Relaxed structures from a DFT study of interstitial Au at the coherent twin boundary on (111) in Ge (Fd-3m)

They can include metastable forms, forms that only their symmetry keeps from distorting, and reference structures, such as a clean host or a free molecule. Many lattices were held, and may come from another functional. Learned potentials proposed many of the starting structures, and made any amorphous part.

A periodic cell with the fault and a point defect at one site (1 Au and 240 Ge atoms, charge +1), relaxed in r2SCAN:
241
Lattice="12.0491 -6.9566 0 0 13.9131 0 0 0 32.8123" pbc="T T T"
Ge 10.032 -3.478 2.426
Ge 4.019 -0.007 2.436
Ge 8.03 -0.006 2.433
Ge 2.009 3.471 2.437
Ge 6.034 3.479 2.426
Ge 10.045 3.466 2.432
Ge 12.047 6.95 2.436
Ge 0 6.95 2.436
Ge 4.017 6.95 2.436
Ge 8.036 6.951 2.433
Ge 2.009 10.424 2.433
Ge 6.021 10.423 2.432
Ge 12.038 -4.639 3.237
Ge 6.026 -1.173 3.244
Ge 10.039 -1.162 3.248
Ge 4.03 2.318 3.237
Ge 8.036 2.313 3.247
Ge 2.009 5.791 3.247
Ge 6.029 5.795 3.249
Ge 10.042 5.783 3.244
Ge 8.032 9.27 3.247
Ge 2.009 12.744 3.243
Ge 0.004 9.267 3.255
Ge 4.014 9.267 3.255
Ge 12.019 -4.624 5.69
Ge 6.026 -1.182 5.697
Ge 10.034 -1.157 5.703
Ge 4.046 2.333 5.689
Ge 8.038 2.312 5.701
Ge 2.008 5.794 5.701
Ge 6.031 5.8 5.703
Ge 10.038 5.774 5.696
Ge 0.006 9.266 5.711
Ge 4.01 9.266 5.711
Ge 8.027 9.27 5.701
Ge 2.008 12.734 5.699
Ge 2.009 1.181 6.406
Ge 8.037 -2.329 6.53
Ge 12.044 -2.309 6.52
Ge 6.039 1.135 6.508
Ge 10.044 1.159 6.531
Ge 4.023 4.648 6.519
Ge 8.029 4.627 6.53
Ge 12.048 4.628 6.532
Ge 2.009 8.103 6.543
Ge 6.023 8.115 6.531
Ge 10.027 8.091 6.508
Ge 4.019 11.584 6.532
Ge 2.008 1.056 8.853
Ge 8.044 -2.349 9.01
Ge 12.019 -2.324 8.996
Ge 6.123 1.048 8.982
Ge 10.051 1.154 9.009
Ge 4.048 4.634 8.996
Ge 8.023 4.607 9.01
Ge 9.944 8.005 8.981
Ge 2.008 8.065 9.025
Ge 6.015 8.111 9.01
Ge 0.005 11.549 9.009
Ge 4.012 11.549 9.009
Ge 11.873 -4.658 9.76
Ge 10.027 -1.155 9.835
Ge 4.193 2.3 9.761
Ge 8.049 2.299 9.847
Ge 6.038 5.802 9.834
Ge 0.01 9.24 9.848
Ge 4.005 9.24 9.848
Ge 8.015 9.256 9.847
Ge 2.008 12.71 9.824
Ge 6.026 -1.236 9.858
Ge 2.008 5.735 9.859
Ge 10.039 5.722 9.857
Au 2.011 2.328 11.061
Ge 6.037 -1.177 12.314
Ge 2.009 -1.116 12.29
Ge 10.039 -1.099 12.29
Ge 8.051 2.325 12.303
Ge 2.009 5.823 12.327
Ge 10.029 5.78 12.313
Ge 6.028 5.858 12.29
Ge 0.012 9.295 12.303
Ge 4.007 9.295 12.303
Ge 8.018 9.282 12.304
Ge 11.885 -4.633 12.399
Ge 4.184 2.325 12.403
Ge 4.043 -0.012 13.149
Ge 8.022 0.016 13.135
Ge 10.051 3.471 13.137
Ge 12.022 6.943 13.149
Ge 0.004 6.985 13.136
Ge 4.013 6.985 13.136
Ge 8.043 6.973 13.134
Ge 6.015 10.428 13.137
Ge 2.009 10.469 13.123
Ge 9.947 -3.382 13.163
Ge 6.121 3.575 13.163
Ge 2.011 3.562 13.292
Ge 10.027 -3.469 15.616
Ge 4.029 -0.017 15.605
Ge 8.034 -0.002 15.593
Ge 6.039 3.488 15.616
Ge 10.043 3.47 15.596
Ge 12.037 6.939 15.604
Ge 0.003 6.96 15.593
Ge 4.014 6.96 15.593
Ge 8.032 6.955 15.593
Ge 2.008 10.441 15.585
Ge 6.022 10.426 15.596
Ge 2.007 3.448 15.721
Ge 8.017 -2.316 16.426
Ge 12.034 -2.309 16.433
Ge 2.007 1.108 16.437
Ge 6.029 1.16 16.414
Ge 10.04 1.154 16.416
Ge 4.03 4.647 16.433
Ge 8.047 4.641 16.426
Ge 12.047 4.625 16.422
Ge 2.008 8.122 16.408
Ge 6.025 8.11 16.416
Ge 10.036 8.116 16.414
Ge 4.017 11.582 16.422
Ge 10.039 -5.795 18.872
Ge 8.026 -2.316 18.881
Ge 12.043 -2.314 18.888
Ge 2.008 1.147 18.89
Ge 6.026 1.161 18.872
Ge 10.04 1.158 18.873
Ge 4.022 4.642 18.887
Ge 8.039 4.64 18.881
Ge 2.008 8.119 18.868
Ge 6.025 8.114 18.873
Ge -0.001 11.59 18.877
Ge 4.017 11.59 18.878
Ge 8.03 -4.638 19.689
Ge 12.047 -4.639 19.689
Ge 6.019 -1.157 19.692
Ge 10.033 -1.158 19.696
Ge 4.017 2.317 19.688
Ge 8.034 2.319 19.688
Ge 12.048 2.315 19.69
Ge 2.008 5.801 19.689
Ge 6.03 5.799 19.696
Ge 10.044 5.799 19.692
Ge 4.016 9.271 19.69
Ge 2.007 12.742 19.699
Ge 6.023 -1.159 22.145
Ge 10.038 -1.16 22.147
Ge 0 2.318 22.142
Ge 4.017 2.317 22.142
Ge 8.034 2.318 22.142
Ge 2.008 5.798 22.142
Ge 6.028 5.797 22.147
Ge 10.043 5.798 22.145
Ge 0 9.272 22.143
Ge 4.017 9.272 22.143
Ge 8.032 9.274 22.142
Ge 2.008 12.748 22.149
Ge 10.039 -3.48 22.961
Ge 0.001 -0.001 22.962
Ge 4.014 -0.002 22.962
Ge 8.03 0 22.963
Ge 12.047 -0.002 22.962
Ge 2.007 3.478 22.957
Ge 6.024 3.476 22.96
Ge 10.041 3.477 22.959
Ge 4.017 6.954 22.962
Ge 8.034 6.956 22.963
Ge 2.008 10.429 22.964
Ge 6.023 10.434 22.959
Ge 10.04 -3.482 25.437
Ge 4.015 -0.002 25.438
Ge 8.031 -0.002 25.438
Ge 2.008 3.476 25.434
Ge 6.024 3.475 25.436
Ge 10.041 3.476 25.436
Ge -0.001 6.954 25.438
Ge 4.016 6.954 25.438
Ge 8.033 6.954 25.439
Ge 2.008 10.43 25.439
Ge 6.024 10.432 25.436
Ge 0 13.911 25.438
Ge 6.024 -1.162 26.254
Ge 10.041 -1.162 26.254
Ge 0.001 2.317 26.254
Ge 4.016 2.317 26.254
Ge 8.034 2.317 26.254
Ge 2.009 5.795 26.254
Ge 6.025 5.794 26.254
Ge 10.043 5.795 26.254
Ge 0 9.273 26.255
Ge 4.017 9.273 26.255
Ge 8.033 9.274 26.255
Ge 2.009 12.751 26.254
Ge 6.023 -1.163 28.706
Ge 10.04 -1.165 28.707
Ge 0 2.315 28.707
Ge 4.015 2.315 28.707
Ge 8.032 2.315 28.707
Ge 2.008 5.793 28.707
Ge 6.024 5.792 28.707
Ge 10.042 5.793 28.706
Ge -0.001 9.271 28.708
Ge 4.016 9.271 28.708
Ge 8.032 9.271 28.707
Ge 2.008 12.749 28.708
Ge 8.031 -2.322 29.519
Ge 2.008 1.155 29.521
Ge 6.024 1.156 29.52
Ge 10.041 1.154 29.52
Ge 0.001 4.634 29.521
Ge 4.016 4.634 29.521
Ge 8.035 4.634 29.519
Ge 2.008 8.112 29.52
Ge 6.025 8.111 29.52
Ge 10.041 8.112 29.519
Ge 0.001 11.59 29.521
Ge 4.016 11.59 29.521
Ge 8.029 -2.323 31.974
Ge 2.008 1.154 31.977
Ge 6.024 1.155 31.975
Ge 10.04 1.152 31.975
Ge 0 4.633 31.977
Ge 4.016 4.633 31.977
Ge 8.037 4.633 31.974
Ge 2.008 8.11 31.976
Ge 6.025 8.109 31.975
Ge 10.041 8.112 31.975
Ge 0 11.589 31.977
Ge 4.016 11.589 31.976
Ge 10.038 -3.481 32.785
Ge 4.017 -0.005 32.791
Ge 8.032 -0.005 32.79
Ge 2.009 3.473 32.792
Ge 6.029 3.476 32.785
Ge 10.043 3.47 32.789
Ge 0 6.952 32.791
Ge 4.017 6.952 32.792
Ge 8.035 6.952 32.79
Ge 2.009 10.429 32.789
Ge 6.023 10.427 32.789
Ge 0 13.908 32.791

A periodic cell with the fault and a point defect at one site (1 Au and 240 Ge atoms, charge +1), relaxed in r2SCAN:
241
Lattice="12.0491 -6.9566 0 0 13.9131 0 0 0 32.8123" pbc="T T T"
Ge 10.028 -3.475 2.423
Ge 4.016 -0.003 2.433
Ge 8.034 0.005 2.429
Ge 12.047 -0.004 2.43
Ge 2.005 3.48 2.433
Ge 6.026 3.479 2.429
Ge 10.039 3.477 2.433
Ge 4.021 6.955 2.429
Ge 8.03 6.956 2.433
Ge 12.048 6.956 2.434
Ge 2.004 10.423 2.424
Ge 6.021 10.435 2.43
Ge 12.037 -4.63 3.234
Ge 6.03 -1.157 3.241
Ge 10.038 -1.159 3.244
Ge 4.017 2.32 3.24
Ge 12.046 2.314 3.245
Ge 2.013 5.801 3.241
Ge 10.04 5.797 3.244
Ge 4.015 9.273 3.244
Ge 8.026 9.275 3.246
Ge 2.008 12.74 3.234
Ge 8.032 2.322 3.252
Ge 6.026 5.795 3.252
Ge 12.013 -4.623 5.686
Ge 6.036 -1.155 5.693
Ge 10.034 -1.157 5.698
Ge 4.024 2.323 5.695
Ge 8.029 2.323 5.708
Ge 12.042 2.307 5.7
Ge 2.018 5.805 5.694
Ge 6.026 5.791 5.708
Ge 10.035 5.794 5.697
Ge 4.016 9.268 5.698
Ge 8.019 9.275 5.7
Ge 2.003 12.715 5.686
Ge 1.982 1.144 6.402
Ge 4.037 -2.323 6.504
Ge 8.036 -2.322 6.528
Ge 6.026 1.158 6.528
Ge 10.033 1.157 6.528
Ge 4.016 4.64 6.528
Ge 8.037 4.64 6.539
Ge 12.036 4.623 6.516
Ge 0.007 4.657 6.505
Ge 2.007 8.12 6.528
Ge 6.019 8.11 6.528
Ge 10.022 8.112 6.516
Ge 2.09 1.21 8.85
Ge 10.022 -5.772 8.993
Ge 4.155 -2.352 8.977
Ge 8.057 -2.318 9.007
Ge 6.053 1.183 9.006
Ge 10.032 1.165 9.007
Ge 4.051 4.651 9.006
Ge 8.07 4.659 9.021
Ge 0.039 4.773 8.978
Ge 2.021 8.136 9.007
Ge 6.025 8.106 9.007
Ge 0.011 11.564 8.992
Ge 11.97 -4.479 9.758
Ge 10.04 -1.142 9.844
Ge 4.045 2.335 9.821
Ge 8.049 2.341 9.844
Ge 12.042 2.299 9.831
Ge 6.052 5.8 9.844
Ge 4.032 9.266 9.844
Ge 8.013 9.279 9.832
Ge 2.105 12.601 9.757
Ge 6.082 -1.127 9.854
Ge 2.065 5.831 9.854
Ge 10.087 5.824 9.855
Au 0.991 0.564 11.054
Ge 6.038 -1.166 12.31
Ge 10.02 -1.155 12.301
Ge 3.971 2.292 12.287
Ge 8.003 2.314 12.3
Ge 11.99 2.281 12.287
Ge 2.009 5.811 12.31
Ge 6.006 5.772 12.3
Ge 10.011 5.78 12.323
Ge 7.971 9.242 12.287
Ge 4.011 9.254 12.301
Ge 11.954 -4.502 12.394
Ge 2.08 12.601 12.397
Ge 4.033 -0.023 13.146
Ge 8.026 0.007 13.133
Ge 12.032 -0.024 13.131
Ge 1.996 3.503 13.145
Ge 5.986 3.455 13.12
Ge 10.005 3.463 13.133
Ge 4.019 6.946 13.133
Ge 8.001 6.933 13.133
Ge 5.996 10.431 13.131
Ge 9.903 -3.451 13.16
Ge 1.963 10.299 13.161
Ge 11.967 6.911 13.287
Ge 10.019 -3.476 15.613
Ge 4.03 -0.007 15.602
Ge 8.031 0.001 15.592
Ge 12.043 -0.004 15.59
Ge 2.009 3.493 15.601
Ge 6.011 3.47 15.582
Ge 10.029 3.474 15.59
Ge 8.023 6.948 15.59
Ge 4.018 6.954 15.592
Ge 1.999 10.413 15.614
Ge 6.019 10.43 15.59
Ge 0.018 0.01 15.716
Ge 8.014 -2.313 16.423
Ge 12.038 -2.32 16.41
Ge 2.043 1.18 16.433
Ge 6.028 1.159 16.419
Ge 10.038 1.156 16.413
Ge 4.018 4.64 16.418
Ge 8.019 4.629 16.406
Ge 12.04 4.615 16.429
Ge 2.005 8.096 16.424
Ge 6.021 8.114 16.413
Ge 10.017 8.118 16.43
Ge 4.01 11.585 16.41
Ge 8.019 -2.32 18.878
Ge 12.039 -2.324 18.869
Ge 2.011 1.161 18.886
Ge 6.021 1.156 18.875
Ge 10.035 1.155 18.87
Ge 4.012 4.635 18.874
Ge 8.022 4.631 18.865
Ge 12.04 4.625 18.884
Ge 2.001 8.104 18.878
Ge 6.018 8.112 18.87
Ge 10.026 8.113 18.884
Ge 4.007 11.586 18.869
Ge 12.041 -4.642 19.685
Ge 6.011 -1.163 19.689
Ge 10.031 -1.164 19.685
Ge 4.017 2.319 19.695
Ge 8.028 2.314 19.687
Ge 12.042 2.307 19.693
Ge 1.999 5.786 19.689
Ge 6.019 5.794 19.687
Ge 10.028 5.789 19.686
Ge 4.008 9.268 19.685
Ge 8.019 9.275 19.693
Ge 2.001 12.748 19.685
Ge 12.043 -4.641 22.139
Ge 6.015 -1.163 22.141
Ge 10.034 -1.163 22.139
Ge 4.014 2.317 22.146
Ge 8.028 2.315 22.14
Ge 12.043 2.312 22.145
Ge 2.001 5.79 22.142
Ge 6.02 5.794 22.14
Ge 10.032 5.792 22.14
Ge 4.01 9.271 22.139
Ge 8.024 9.273 22.145
Ge 2.002 12.749 22.139
Ge 10.034 -3.482 22.957
Ge 4.008 -0.003 22.959
Ge 8.025 -0.004 22.956
Ge 12.042 -0.007 22.96
Ge 2.002 3.472 22.959
Ge 6.021 3.476 22.96
Ge 10.035 3.473 22.959
Ge 4.009 6.951 22.956
Ge 8.025 6.953 22.959
Ge 12.041 6.951 22.954
Ge 2.001 10.43 22.957
Ge 6.015 10.431 22.96
Ge 10.036 -3.481 25.434
Ge 4.01 -0.003 25.435
Ge 8.027 -0.003 25.433
Ge 12.043 -0.004 25.435
Ge 2.002 3.474 25.435
Ge 6.02 3.476 25.435
Ge 10.036 3.475 25.435
Ge 4.011 6.953 25.433
Ge 8.027 6.954 25.435
Ge 12.043 6.953 25.431
Ge 2.003 10.432 25.434
Ge 6.018 10.432 25.435
Ge 12.044 -4.641 26.251
Ge 6.019 -1.161 26.251
Ge 10.036 -1.162 26.252
Ge 4.012 2.316 26.251
Ge 8.029 2.316 26.252
Ge 12.045 2.316 26.251
Ge 2.004 5.794 26.251
Ge 6.02 5.795 26.252
Ge 10.037 5.795 26.251
Ge 4.012 9.272 26.252
Ge 8.029 9.274 26.251
Ge 2.003 12.751 26.251
Ge 12.044 -4.641 28.704
Ge 6.019 -1.161 28.703
Ge 10.036 -1.162 28.705
Ge 4.012 2.317 28.704
Ge 8.029 2.316 28.705
Ge 12.046 2.317 28.704
Ge 2.004 5.794 28.703
Ge 6.02 5.795 28.705
Ge 10.036 5.795 28.704
Ge 4.012 9.273 28.705
Ge 8.029 9.274 28.704
Ge 2.003 12.752 28.704
Ge 8.028 -2.319 29.516
Ge 12.045 -2.321 29.517
Ge 2.005 1.158 29.518
Ge 6.021 1.157 29.518
Ge 10.038 1.158 29.517
Ge 4.013 4.636 29.518
Ge 8.029 4.636 29.517
Ge 12.045 4.636 29.518
Ge 2.005 8.112 29.516
Ge 6.022 8.115 29.517
Ge 10.037 8.114 29.518
Ge 4.012 11.593 29.517
Ge 8.027 -2.318 31.971
Ge 12.045 -2.321 31.972
Ge 2.005 1.158 31.974
Ge 6.021 1.158 31.973
Ge 10.039 1.159 31.972
Ge 4.013 4.636 31.973
Ge 8.03 4.637 31.973
Ge 12.045 4.636 31.974
Ge 2.006 8.111 31.971
Ge 6.023 8.115 31.972
Ge 10.037 8.114 31.974
Ge 4.012 11.592 31.972
Ge 10.035 -3.478 32.782
Ge 4.014 -0.002 32.788
Ge 8.032 0.002 32.786
Ge 12.047 -0.002 32.787
Ge 2.006 3.477 32.788
Ge 6.023 3.478 32.786
Ge 10.038 3.477 32.789
Ge 4.017 6.955 32.786
Ge 8.03 6.955 32.789
Ge 12.048 6.956 32.789
Ge 2.005 10.429 32.782
Ge 6.021 10.435 32.787

A periodic cell with the fault and a point defect at one site (1 Au and 240 Ge atoms, charge +1), relaxed in r2SCAN:
241
Lattice="12.0491 -6.9566 0 0 13.9131 0 0 0 32.8123" pbc="T T T"
Ge 6.018 -3.475 2.427
Ge 10.042 -3.478 2.438
Ge 0.001 0 2.441
Ge 4.017 -0.001 2.438
Ge 8.033 0.001 2.422
Ge 2.008 3.478 2.438
Ge 6.031 3.482 2.427
Ge 10.041 3.48 2.438
Ge 0 6.949 2.427
Ge 4.017 6.957 2.422
Ge 8.034 6.956 2.438
Ge 2.009 10.435 2.438
Ge 8.025 -4.633 3.236
Ge 6.03 -1.156 3.245
Ge 10.037 -1.157 3.245
Ge 4.025 2.324 3.235
Ge 8.034 2.315 3.245
Ge 2.014 5.8 3.245
Ge 6.021 5.801 3.245
Ge 0.001 9.267 3.236
Ge 4.017 9.271 3.245
Ge 2.008 -1.158 3.26
Ge 0.001 2.318 3.261
Ge 10.044 5.799 3.262
Ge 8.013 -4.626 5.685
Ge 2.005 -1.157 5.721
Ge 6.035 -1.153 5.699
Ge 10.03 -1.154 5.699
Ge 0.001 2.315 5.722
Ge 4.038 2.331 5.684
Ge 8.034 2.307 5.699
Ge 2.019 5.803 5.699
Ge 6.015 5.804 5.699
Ge 10.046 5.8 5.723
Ge 0 9.253 5.685
Ge 4.016 9.263 5.699
Ge 10.012 -5.778 6.517
Ge 4.028 -2.325 6.489
Ge 8.033 -2.32 6.534
Ge 2.04 1.178 6.514
Ge 6.025 1.161 6.533
Ge 10.043 1.16 6.534
Ge 4.018 4.638 6.533
Ge 8.024 4.633 6.489
Ge 0.001 4.651 6.489
Ge 2.007 8.116 6.533
Ge 6.026 8.118 6.534
Ge 0.002 11.56 6.517
Ge 9.876 -5.693 8.986
Ge 4.114 -2.37 8.952
Ge 8.035 -2.305 9.015
Ge 10.023 1.148 9.015
Ge 6.04 1.154 9.014
Ge 2.173 1.253 8.981
Ge 7.947 4.587 8.952
Ge 0.005 4.748 8.952
Ge 4.019 4.654 9.014
Ge 2.021 8.111 9.014
Ge 6.005 8.106 9.015
Ge 0.009 11.402 8.985
Au 0.002 0.003 9.359
Ge 12.041 -4.453 9.873
Ge 6.04 -1.15 9.854
Ge 10.029 -1.156 9.854
Ge 12.043 2.202 9.918
Ge 8.032 2.306 9.855
Ge 4.112 2.375 9.918
Ge 9.889 5.712 9.875
Ge 2.024 5.807 9.853
Ge 6.014 5.802 9.855
Ge 4.013 9.264 9.854
Ge 7.927 9.33 9.918
Ge 2.164 12.655 9.873
Ge 2.034 -1.173 12.324
Ge 6.029 -1.162 12.311
Ge 10.043 -1.155 12.312
Ge 0 2.348 12.325
Ge 8.03 2.318 12.312
Ge 2.008 5.802 12.311
Ge 6.023 5.794 12.312
Ge 10.019 5.785 12.326
Ge 4.021 9.275 12.312
Ge 8.028 -4.635 12.36
Ge 4.022 2.322 12.361
Ge 0 9.27 12.36
Ge 0.002 0.001 13.09
Ge 4.029 -0.006 13.15
Ge 8.033 0 13.131
Ge 2.01 3.492 13.15
Ge 4.016 6.956 13.131
Ge 6.016 -3.473 13.15
Ge 10.039 -3.465 13.151
Ge 6.034 3.483 13.15
Ge 10.03 3.471 13.151
Ge 0 6.946 13.15
Ge 8.021 6.951 13.151
Ge 2.019 10.427 13.15
Ge 6.019 -3.476 15.605
Ge 10.038 -3.475 15.605
Ge 0.001 0 15.564
Ge 4.022 -0.001 15.604
Ge 8.033 0 15.591
Ge 2.01 3.482 15.604
Ge 6.03 3.481 15.605
Ge 10.039 3.474 15.605
Ge 0 6.95 15.605
Ge 4.017 6.956 15.591
Ge 8.028 6.956 15.605
Ge 2.01 10.43 15.604
Ge 10.044 -5.799 16.402
Ge 8.028 -2.317 16.416
Ge 2.006 1.157 16.402
Ge 6.028 1.16 16.415
Ge 10.039 1.155 16.416
Ge -0.001 4.634 16.422
Ge 4.019 4.64 16.416
Ge 8.034 4.638 16.423
Ge 2.008 8.11 16.415
Ge 6.02 8.117 16.416
Ge 0 11.597 16.402
Ge 4.013 11.595 16.422
Ge 10.044 -5.799 18.862
Ge 4.015 -2.319 18.876
Ge 8.032 -2.318 18.872
Ge 2.005 1.157 18.862
Ge 6.026 1.159 18.871
Ge 10.04 1.158 18.872
Ge 0 4.636 18.876
Ge 4.017 4.639 18.872
Ge 8.033 4.638 18.877
Ge 2.009 8.114 18.871
Ge 6.023 8.116 18.872
Ge 0 11.598 18.862
Ge 2.006 -1.159 19.683
Ge 6.024 -1.16 19.687
Ge 10.039 -1.16 19.687
Ge -0.001 2.316 19.683
Ge 4.014 2.317 19.679
Ge 8.032 2.318 19.687
Ge 2.008 5.796 19.687
Ge 6.023 5.797 19.687
Ge 10.042 5.797 19.683
Ge -0.001 9.277 19.679
Ge 4.015 9.274 19.687
Ge 8.034 9.273 19.679
Ge 8.035 -4.639 22.134
Ge 2.007 -1.159 22.137
Ge 6.025 -1.159 22.139
Ge 10.041 -1.159 22.139
Ge 0 2.318 22.137
Ge 4.015 2.318 22.134
Ge 8.033 2.318 22.14
Ge 2.009 5.797 22.139
Ge 6.025 5.797 22.14
Ge 10.042 5.798 22.137
Ge 0 9.278 22.134
Ge 4.017 9.275 22.139
Ge 6.026 -3.48 22.954
Ge 10.041 -3.479 22.955
Ge 0 -0.001 22.956
Ge 4.015 -0.001 22.955
Ge 8.032 -0.001 22.958
Ge 2.007 3.477 22.955
Ge 6.023 3.477 22.954
Ge 10.041 3.478 22.955
Ge -0.001 6.958 22.954
Ge 4.016 6.956 22.958
Ge 8.033 6.956 22.955
Ge 2.008 10.435 22.955
Ge 6.025 -3.479 25.431
Ge 10.041 -3.479 25.432
Ge 0 0 25.432
Ge 4.016 0 25.432
Ge 8.033 0 25.434
Ge 2.008 3.478 25.432
Ge 6.023 3.477 25.431
Ge 10.041 3.478 25.432
Ge 0 6.957 25.431
Ge 4.016 6.956 25.434
Ge 8.033 6.956 25.432
Ge 2.008 10.435 25.432
Ge 8.034 -4.638 26.25
Ge 2.009 -1.159 26.25
Ge 10.042 -1.159 26.25
Ge 4.016 2.319 26.25
Ge 2.009 5.797 26.25
Ge 0.001 9.276 26.25
Ge 6.025 -1.16 26.25
Ge 0.001 2.318 26.25
Ge 8.033 2.319 26.25
Ge 6.026 5.797 26.25
Ge 10.042 5.797 26.25
Ge 4.018 9.276 26.25
Ge 8.033 -4.639 28.703
Ge 2.007 -1.159 28.704
Ge 6.024 -1.16 28.704
Ge 10.041 -1.159 28.704
Ge -0.001 2.318 28.704
Ge 4.015 2.318 28.703
Ge 8.032 2.319 28.704
Ge 2.007 5.797 28.704
Ge 6.024 5.796 28.704
Ge 10.041 5.797 28.704
Ge 0 9.276 28.703
Ge 4.017 9.275 28.704
Ge 10.042 -5.798 29.52
Ge 4.016 -2.318 29.516
Ge 8.034 -2.32 29.517
Ge 2.008 1.159 29.519
Ge 6.024 1.159 29.517
Ge 10.042 1.161 29.517
Ge 0 4.636 29.516
Ge 4.016 4.637 29.517
Ge 8.034 4.638 29.516
Ge 2.008 8.117 29.517
Ge 6.026 8.116 29.517
Ge 0 11.595 29.519
Ge 10.041 -5.798 31.977
Ge 4.015 -2.318 31.972
Ge 8.034 -2.321 31.974
Ge 2.008 1.159 31.977
Ge 6.023 1.159 31.973
Ge 10.042 1.161 31.973
Ge 0 4.635 31.972
Ge 4.015 4.636 31.974
Ge 8.034 4.638 31.972
Ge 2.007 8.117 31.973
Ge 6.027 8.115 31.974
Ge 0 11.594 31.977
Ge 6.023 -3.477 32.785
Ge 10.043 -3.479 32.792
Ge 0.001 0 32.794
Ge 4.016 -0.001 32.792
Ge 8.034 0 32.781
Ge 2.007 3.478 32.792
Ge 6.028 3.48 32.784
Ge 10.041 3.48 32.792
Ge 0.001 6.954 32.784
Ge 4.017 6.957 32.781
Ge 8.035 6.956 32.792
Ge 2.009 10.437 32.792
